Relaxed structures: Cc Cu2SiS3(010) on Fd-3m Y2Ti2O7(110)

2 cells of Cu2SiS3(010) on 1 of Y2Ti2O7(110), with [101] along [1-10]; the film is strained by −0.9% and −3.0% in the plane and +1.3% along its normal. The learned potential PET-MAD placed the film on the substrate, for up to three pairs of terminations. DFT then relaxed up to 6 Å on each side of the interface, with the rest of the substrate held and the rest of the film rigid, and the same atoms of each slab alone.

The interface (32 Cu, 84 O, 48 S, 16 Si, 24 Ti and 24 Y atoms), relaxed in r2SCAN+rVV10:
228
Lattice="7.1271 0 0 0 10.0793 0 0 0 57.6" pbc="T T F"
O 2 2.576 6.516
O 5.124 2.575 6.513
Y 7.125 4.025 6.834
Ti 3.562 3.559 6.87
O 2.16 5.068 7.051
O 4.972 5.071 7.051
O 0.002 5.932 8.136
O 3.564 7.019 8.449
O 0 9.928 8.408
O 3.562 0.152 8.458
Y 1.793 1.359 8.491
Y 5.333 1.358 8.491
O 7.126 2.785 8.529
Ti 1.869 6.147 8.542
Ti 5.257 6.149 8.54
O 3.563 3.017 8.585
O 1.45 7.645 9.802
O 5.677 7.645 9.802
O 2 5.03 9.973
O 5.125 5.031 9.971
Y 3.565 8.757 9.991
Ti 0 8.946 9.971
Ti 3.565 3.728 10.445
Y 0.001 3.649 10.488
O 1.444 0.04 10.603
O 5.68 0.04 10.6
O 2.118 2.55 10.647
O 5.009 2.55 10.648
O 3.563 4.652 12.043
Y 5.402 6.449 12.048
Y 1.722 6.451 12.046
O 3.562 7.64 11.986
O 7.126 8.039 12.049
O 3.566 0.519 12.112
Ti 1.795 1.181 12.081
Ti 5.347 1.183 12.082
O 0 2.076 12.094
O 7.125 5.097 12.1
O 1.461 0 13.526
O 5.666 0 13.526
O 2.103 2.52 13.526
O 5.024 2.52 13.526
Y 0 3.78 13.847
Ti 3.564 3.78 13.847
Ti 0 8.819 13.847
Y 3.564 8.819 13.847
O 2.103 5.04 14.168
O 5.024 5.04 14.168
O 1.461 7.559 14.168
O 5.666 7.559 14.168
O 3.564 0 15.629
Y 1.782 1.26 15.629
Y 5.345 1.26 15.629
O 0 2.52 15.629
O 3.564 2.974 15.629
O 0 5.494 15.629
Ti 1.782 6.3 15.629
Ti 5.345 6.3 15.629
O 3.564 7.106 15.629
O 0 9.625 15.629
O 2.103 5.04 17.09
O 5.024 5.04 17.09
O 1.461 7.559 17.09
O 5.666 7.559 17.09
Y 0 3.78 17.411
Ti 3.564 3.78 17.411
Ti 0 8.819 17.411
Y 3.564 8.819 17.411
O 1.461 0 17.732
O 5.666 0 17.732
O 2.103 2.52 17.732
O 5.024 2.52 17.732
O 3.564 0.454 19.192
Ti 1.782 1.26 19.192
Ti 5.345 1.26 19.192
O 0 2.066 19.192
O 3.564 4.586 19.192
O 0 5.04 19.192
Y 1.782 6.3 19.192
Y 5.345 6.3 19.192
O 3.564 7.559 19.192
O 0 8.013 19.192
O 1.461 0 20.653
O 5.666 0 20.653
O 2.103 2.52 20.653
O 5.024 2.52 20.653
Y 0 3.78 20.974
Ti 3.564 3.78 20.974
Ti 0 8.819 20.974
Y 3.564 8.819 20.974
O 2.103 5.04 21.295
O 5.024 5.04 21.295
O 1.461 7.559 21.295
O 5.666 7.559 21.295
O 3.571 0.042 22.713
Y 5.312 1.365 22.716
O 3.568 2.998 22.749
O 0 5.525 22.727
Ti 1.767 6.243 22.719
Ti 5.352 6.235 22.736
O 3.562 7.103 22.722
Y 1.854 1.404 22.777
O 0.004 2.576 22.8
O 7.105 9.634 22.798
O 2.108 5.094 24.217
O 4.99 5.086 24.194
O 1.431 7.58 24.163
O 5.682 7.579 24.216
Y 3.543 8.662 24.337
Ti 0.021 8.737 24.462
Y 0.033 3.781 24.734
O 1.593 0.005 24.806
Ti 3.527 3.945 24.794
O 5.528 0.003 24.857
O 2.099 2.613 24.926
O 5.045 2.628 24.917
Ti 5.401 1.258 26.142
Ti 1.699 1.139 26.233
O 0.007 2.005 26.317
O 0.001 5.197 26.311
Y 5.349 6.39 26.329
O 3.511 7.791 26.276
O 0.077 8.054 26.328
O 3.559 4.865 26.382
Y 1.783 6.363 26.447
O 3.568 1.052 26.67
O 1.431 9.98 27.587
O 5.702 0.11 27.728
Y 3.609 9.207 27.937
Ti 6.896 8.866 28.023
O 5.476 7.608 28.229
O 1.789 7.341 28.62
S 3.593 4.014 29.665
S 7.04 3.987 29.68
Si 1.791 7.762 30.202
Cu 5.4 7.86 30.323
S 0.143 9.106 30.393
S 3.464 9.04 30.548
Cu 1.761 3.238 30.647
Si 5.307 3.385 30.676
Cu 3.62 4.983 31.739
Cu 6.971 5.074 31.673
S 1.753 6.371 31.819
S 5.307 1.654 31.86
S 5.297 6.529 32.147
Cu 7.066 0.335 32.222
S 1.728 1.66 32.204
Cu 3.52 0.347 32.328
Cu 1.744 7.586 33.741
Cu 5.314 2.665 33.893
S 3.53 4.063 33.907
Si 5.467 7.721 33.888
Si 1.9 2.774 33.954
S 0.062 3.978 34.004
S 3.612 8.944 34.031
S 7.107 9.009 33.953
S 1.842 1.419 35.699
S 5.406 6.458 35.699
Si 3.673 0.188 35.812
S 5.282 1.502 35.803
Si 0.11 5.228 35.812
S 1.719 6.542 35.803
Cu 7.084 0.163 35.852
Cu 3.52 5.202 35.852
S 7.085 4.05 37.531
S 3.522 9.09 37.531
Cu 1.731 2.669 37.592
Cu 5.295 7.709 37.592
Cu 5.295 2.668 37.736
Cu 1.732 7.708 37.736
S 3.523 4.05 37.797
S 7.087 9.09 37.797
Si 0.113 0.191 39.513
Cu 3.517 0.157 39.475
S 1.721 1.506 39.525
Si 3.677 5.23 39.513
Cu 7.08 5.197 39.475
S 5.285 6.546 39.525
S 5.404 1.415 39.628
S 1.84 6.454 39.628
S 3.624 3.938 41.306
S 0.061 8.978 41.306
Si 5.455 2.708 41.419
S 7.064 4.022 41.41
Si 1.891 7.747 41.419
S 3.5 9.061 41.41
Cu 1.739 2.683 41.459
Cu 5.302 7.722 41.459
S 5.303 1.53 43.137
S 1.74 6.57 43.137
Cu 7.077 0.149 43.199
Cu 3.513 5.189 43.199
Cu 3.514 0.148 43.342
Cu 7.077 5.188 43.342
S 1.741 1.531 43.403
S 5.305 6.57 43.403
Si 1.895 2.71 45.119
Cu 5.298 2.677 45.082
S 3.503 4.026 45.132
Cu 1.735 7.717 45.082
Si 5.459 7.75 45.119
S 7.066 9.065 45.132
S 0.058 3.934 45.234
S 3.622 8.974 45.234
S 1.847 1.428 46.927
S 5.41 6.467 46.927
Si 3.665 0.176 47.033
S 5.277 1.502 47.017
Si 0.102 5.216 47.033
S 1.714 6.542 47.017
Cu 7.085 0.142 47.078
Cu 3.522 5.182 47.078
S 7.093 4.017 48.73
S 3.53 9.056 48.73
Cu 1.756 2.596 48.948
Cu 5.32 7.636 48.948
S 3.583 4.027 49.016
S 0.019 9.066 49.016
Cu 5.401 2.481 49.102
Cu 1.837 7.521 49.102
Cu 3.526 0.656 50.16
Si 7.068 0.704 50.203
Si 3.505 5.744 50.203
Cu 7.09 5.696 50.16
S 1.666 1.534 50.968
S 5.229 6.573 50.968
S 5.37 1.432 51.117
S 1.806 6.471 51.117

The strained slab of Cc Cu2SiS3(010) alone (32 Cu, 48 S and 16 Si atoms), relaxed in r2SCAN+rVV10:
96
Lattice="7.1271 0 0 0 10.0793 0 0 0 34.56" pbc="T T F"
S 3.583 3.99 6.631
S 0.01 9.027 6.629
S 7.018 4.085 6.757
S 3.444 9.129 6.764
Si 5.292 3.257 7.547
Si 1.718 8.294 7.548
Cu 1.742 3.198 7.561
Cu 5.295 8.239 7.562
Cu 3.625 5.035 8.638
Cu 0.066 10.073 8.635
S 5.377 1.514 8.711
S 1.805 6.55 8.711
Cu 3.534 0.123 8.78
Cu 7.085 5.158 8.771
S 1.744 1.53 9.017
S 5.303 6.571 9.017
Si 1.884 2.721 10.725
Cu 5.297 2.674 10.655
S 3.497 4.043 10.728
Cu 1.733 7.713 10.654
Si 5.447 7.761 10.725
S 7.06 9.084 10.728
S 0.057 3.969 10.81
S 3.62 9.008 10.811
S 1.834 1.436 12.512
S 5.397 6.475 12.512
Si 3.664 0.205 12.624
S 5.274 1.519 12.616
Si 0.101 5.244 12.624
S 1.71 6.559 12.616
Cu 7.075 0.18 12.665
Cu 3.512 5.219 12.665
S 7.077 4.067 14.343
S 3.513 9.107 14.343
Cu 1.723 2.686 14.404
Cu 5.286 7.726 14.404
Cu 5.287 2.685 14.548
Cu 1.723 7.725 14.548
S 3.515 4.067 14.609
S 7.078 9.107 14.609
Si 0.105 0.207 16.325
Cu 3.508 0.174 16.288
S 1.712 1.523 16.337
Si 3.668 5.247 16.325
Cu 7.072 5.214 16.288
S 5.276 6.563 16.337
S 5.395 1.431 16.44
S 1.832 6.471 16.44
S 3.616 3.955 18.118
S 0.052 8.995 18.118
Si 5.446 2.725 18.231
S 7.055 4.039 18.222
Si 1.883 7.764 18.231
S 3.492 9.078 18.222
Cu 1.73 2.7 18.271
Cu 5.294 7.739 18.271
S 5.295 1.547 19.949
S 1.731 6.587 19.949
Cu 7.068 0.167 20.011
Cu 3.504 5.206 20.011
Cu 3.505 0.166 20.155
S 1.733 1.548 20.215
Cu 7.069 5.205 20.155
S 5.296 6.587 20.215
Si 1.887 2.727 21.931
Cu 5.29 2.694 21.894
S 3.494 4.043 21.944
Cu 1.726 7.734 21.894
Si 5.45 7.767 21.931
S 7.058 9.082 21.944
S 0.05 3.951 22.046
S 3.613 8.991 22.046
S 1.838 1.445 23.739
S 5.402 6.484 23.739
Si 3.657 0.193 23.846
S 5.269 1.519 23.829
Si 0.093 5.233 23.846
S 1.705 6.559 23.829
Cu 7.077 0.159 23.89
Cu 3.513 5.199 23.89
S 7.085 4.034 25.543
S 3.521 9.073 25.543
Cu 1.748 2.613 25.76
S 3.575 4.044 25.828
Cu 5.311 7.653 25.76
S 0.011 9.083 25.828
Cu 5.392 2.498 25.914
Cu 1.829 7.538 25.914
Cu 3.518 0.673 26.972
Si 7.06 0.721 27.016
Cu 7.081 5.713 26.972
Si 3.496 5.761 27.016
S 1.657 1.551 27.78
S 5.221 6.59 27.78
S 5.361 1.449 27.929
S 1.798 6.489 27.929
